Relaxed point defects in Zr2V2C3 (C2/m)

Each is one defect in a periodic cell, named by the atoms that it adds and removes. Nearby atoms may have rearranged, and its site needn't be the most stable one. Unless it was free, the lattice is the bulk crystal's, which may come from another functional.

One interstitial Be atom (BeC30V20Zr20), relaxed in r2SCAN with the lattice free:
71
Lattice="3.7566 7.9615 5.0274 -3.7566 7.9615 -5.0274 -3.395 0 10.1076" pbc="T T T"
V -2.676 7.967 -3.321
C -2.323 4.757 -1.32
C -2.323 7.996 -1.32
C -2.3 11.151 -1.323
Zr -3.968 6.377 -0.796
Zr -3.966 9.564 -0.798
C -0.003 3.188 0.007
C -0.02 6.377 0.042
C -0.003 9.565 0.007
Zr -1.502 4.779 0.823
Zr -1.502 7.974 0.823
Zr -1.49 11.152 0.816
C -3.159 6.377 1.342
C -3.156 9.565 1.342
V 1.082 3.185 1.71
V 1.083 6.377 1.709
V -4.378 7.972 1.719
V 1.082 9.569 1.71
V 1.081 12.748 1.707
V -2.781 3.185 3.336
V -2.782 6.377 3.337
V -2.781 9.569 3.336
V -2.78 12.748 3.339
C -4.012 4.785 3.703
C 1.46 6.377 3.704
C -4.012 7.969 3.703
C 1.456 9.565 3.704
C -4.002 11.152 3.721
Zr -0.197 4.779 4.223
Zr -0.197 7.974 4.223
Zr -0.209 11.152 4.23
Zr -5.647 6.377 4.268
Zr -5.662 9.56 4.255
C -1.696 3.188 5.039
C -1.679 6.377 5.004
C -1.696 9.565 5.039
C -1.703 12.746 5.045
Zr -3.2 4.756 5.821
Zr 2.269 6.377 5.842
Zr -3.2 7.998 5.821
Zr 2.267 9.564 5.844
Zr -3.189 11.155 5.871
C 0.624 4.757 6.367
C -4.851 6.377 6.406
C 0.624 7.996 6.367
C -4.848 9.563 6.405
C 0.601 11.151 6.369
V -0.552 6.377 6.708
V -0.622 12.743 6.747
V -0.618 3.185 6.752
V -0.618 9.569 6.752
Be -2.547 6.377 7.577
V -4.476 3.185 8.401
V -4.542 6.377 8.446
V 0.977 7.967 8.367
V -4.476 9.569 8.401
V -4.472 12.743 8.407
C -0.244 6.377 8.747
C -0.246 9.563 8.749
Zr -1.894 4.756 9.333
Zr -1.894 7.998 9.333
Zr -1.905 11.155 9.283
C -3.391 0.008 10.109
C 2.053 7.969 10.072
C -3.391 12.746 10.109
Zr 0.553 6.377 10.886
Zr 0.568 9.56 10.898
C -1.092 11.152 11.432
C -1.082 4.785 11.451
C -1.082 7.969 11.451
V -0.716 7.972 13.434
